Relaxed structures from a DFT study of one impact of a neutral 25 eV Ar atom on initially bare Si(100), with buckled dimers (p(2×2)), after adding 10.2 Cl per nm²; incident along the normal, on a line that passes 1.95 Å from Cl 1.1 Å below the top and 1.75 Å from Si 4.3 Å below the top

They can include metastable forms, forms that only their symmetry keeps from distorting, and reference structures, such as a clean host or a free molecule. Many lattices were held, and may come from another functional. Learned potentials proposed many of the starting structures, and made any amorphous part.

A slab after an impact (24 Cl, 32 H and 144 Si atoms), relaxed in r2SCAN with the first 64 atoms held:
200
Lattice="10.8715 10.8715 0 -10.8715 10.8715 0 0 0 29.7" pbc="T T F"
H -1.903 3.509 2
H 3.515 3.532 2.007
H -0.791 4.621 2
H 4.622 4.638 2.007
H -4.622 6.233 2.007
H 0.791 6.251 2
H -3.515 7.339 2.007
H 1.903 7.362 2
H -7.338 8.945 2
H 3.533 8.945 2
H -1.92 8.968 2.007
H 8.951 8.968 2.007
H -6.227 10.056 2
H -0.814 10.074 2.007
H 4.644 10.056 2
H 10.057 10.074 2.007
H -10.057 11.669 2.007
H -4.644 11.687 2
H 0.814 11.669 2.007
H 6.227 11.687 2
H -8.951 12.775 2.007
H -3.533 12.798 2
H 1.92 12.775 2.007
H 7.338 12.798 2
H -1.903 14.381 2
H 3.515 14.404 2.007
H -0.791 15.492 2
H 4.621 15.51 2.007
H -4.622 17.105 2.007
H 0.791 17.123 2
H -3.515 18.211 2.007
H 1.903 18.234 2
Si 0 0 2.928
Si -2.718 2.718 2.928
Si 2.718 2.718 2.928
Si -5.436 5.436 2.928
Si 0 5.436 2.928
Si 5.436 5.436 2.928
Si -8.154 8.154 2.928
Si -2.718 8.154 2.928
Si 2.718 8.154 2.928
Si 8.154 8.154 2.928
Si -5.436 10.872 2.928
Si 0 10.872 2.928
Si 5.436 10.872 2.928
Si -2.718 13.589 2.928
Si 2.718 13.589 2.928
Si 0 16.307 2.928
Si -1.359 1.359 4.287
Si -4.077 4.077 4.287
Si 1.359 4.077 4.287
Si -6.795 6.795 4.287
Si -1.359 6.795 4.287
Si 4.077 6.795 4.287
Si -9.513 9.513 4.287
Si -4.077 9.513 4.287
Si 1.359 9.513 4.287
Si 6.795 9.513 4.287
Si -6.795 12.231 4.287
Si -1.359 12.231 4.287
Si 4.077 12.231 4.287
Si -4.077 14.948 4.287
Si 1.359 14.948 4.287
Si -1.359 17.666 4.287
Si 0.002 2.733 5.624
Si -2.727 5.437 5.63
Si 2.71 5.448 5.642
Si -5.444 8.163 5.638
Si -0.011 8.156 5.628
Si -8.166 10.886 5.623
Si -2.72 10.867 5.64
Si 2.72 10.872 5.626
Si 8.153 10.854 5.645
Si -5.434 13.584 5.636
Si 5.437 13.577 5.639
Si -2.704 16.3 5.639
Si 0 19.019 5.636
Si 5.467 8.141 5.654
Si 0.01 13.598 5.651
Si 2.71 16.305 5.659
Si 1.369 1.392 6.971
Si -1.349 4.092 6.971
Si 4.093 4.095 6.974
Si -4.12 6.757 6.98
Si 1.339 6.819 6.99
Si -6.803 9.547 6.972
Si -1.376 9.491 6.992
Si 4.095 9.527 6.962
Si -4.09 12.213 6.997
Si 1.352 12.201 6.991
Si 6.778 12.2 6.995
Si 4.047 14.897 7.001
Si -1.325 14.984 7.013
Si -4.019 17.654 7.026
Si 1.35 17.69 7.018
Si -1.343 20.374 7
Si -0.007 0.053 8.306
Si -2.708 2.708 8.278
Si 2.73 2.754 8.328
Si -2.767 8.122 8.312
Si -8.179 8.241 8.331
Si 2.72 8.204 8.295
Si -0.002 10.842 8.345
Si -2.691 13.577 8.293
Si -5.412 16.296 8.349
Si 5.372 16.277 8.343
Si -0.026 5.468 8.353
Si 5.428 10.835 8.383
Si -5.488 10.892 8.379
Si 2.731 13.493 8.382
Si 0.039 16.327 8.433
Si -2.609 18.974 8.412
Si 4.057 6.835 9.611
Si 6.786 14.881 9.618
Si -1.368 1.381 9.668
Si 1.366 4.106 9.665
Si -1.424 6.809 9.712
Si -4.184 9.413 9.657
Si 6.82 9.435 9.67
Si 1.409 9.547 9.72
Si -9.44 9.728 9.682
Si -1.391 12.189 9.661
Si -3.994 14.931 9.669
Si 1.367 14.853 9.705
Si 3.951 17.657 9.651
Si 4.061 12.138 9.83
Si -6.772 12.358 9.76
Si -1.187 17.734 9.913
Si -2.84 10.806 10.914
Si -0.048 2.802 11
Si -2.855 5.433 11.006
Si 2.734 5.483 10.988
Si -5.583 8.091 11.045
Si 5.454 8.084 11.019
Si 0.017 8.178 10.98
Si 8.145 10.821 10.969
Si -0.007 13.497 11.038
Si 2.793 16.134 11.031
Si 5.543 13.479 11.06
Si -5.344 13.643 11.132
Si -2.654 16.266 11.077
Si -8.191 11.139 11.159
Si 0.261 19.293 11.189
Si 2.718 10.783 11.299
Si 4.593 4.647 12.237
Si -4.712 6.212 12.203
Si -1.341 9.603 12.205
Si 4.619 15.256 12.219
Si -4.52 17.117 12.169
Si -1.526 4.068 12.322
Si -7.029 9.448 12.313
Si 1.246 6.747 12.36
Si 9.698 9.809 12.363
Si -4.15 12.054 12.416
Si 6.808 12.057 12.405
Si -1.436 14.768 12.399
Si 4.089 9.205 12.541
Si 1.33 1.756 12.607
Si 1.294 12.264 12.596
Si 1.934 19.051 12.934
Si 2.034 16.792 13.163
Cl -2.334 8.263 13.411
Si 0.04 5.172 13.609
Si -0.597 11.297 13.618
Si -2.347 12.96 13.622
Si 8.482 13.18 13.586
Cl -1.965 19.238 13.611
Si -0.551 0.781 13.725
Si -5.656 10.739 13.738
Si 2.93 7.476 13.792
Si 5.445 10.681 13.78
Si 0.13 15.625 13.875
Si 1.763 3.654 14.109
Cl -4.205 17.27 14.216
Si 3.642 5.163 14.316
Cl -4.425 6.316 14.252
Si 1.693 13.893 14.302
Si 3.547 15.372 14.298
Cl -6.849 12.121 14.701
Cl 4.159 11.958 14.765
Cl 1.406 19.862 14.76
Cl -4.696 9.76 15.254
Cl 6.508 9.836 15.307
Cl -0.615 5.962 15.397
Cl 7.829 13.784 15.446
Cl 2.392 8.441 15.536
Cl -0.505 10.436 15.485
Cl -2.839 13.451 15.559
Cl -0.703 16.455 15.563
Cl 10.186 11.125 15.718
Cl 1.394 2.868 15.989
Cl 1.358 13.107 16.181
Si 4.242 5.177 16.637
Si 4.058 15.738 16.599
Cl -5.403 6.209 17.208
Cl 5.55 6.64 17.2
Cl -5.882 14.272 17.293
Cl 2.291 16.428 17.353
Cl 4.543 13.987 17.524
Cl 2.528 5.583 17.673
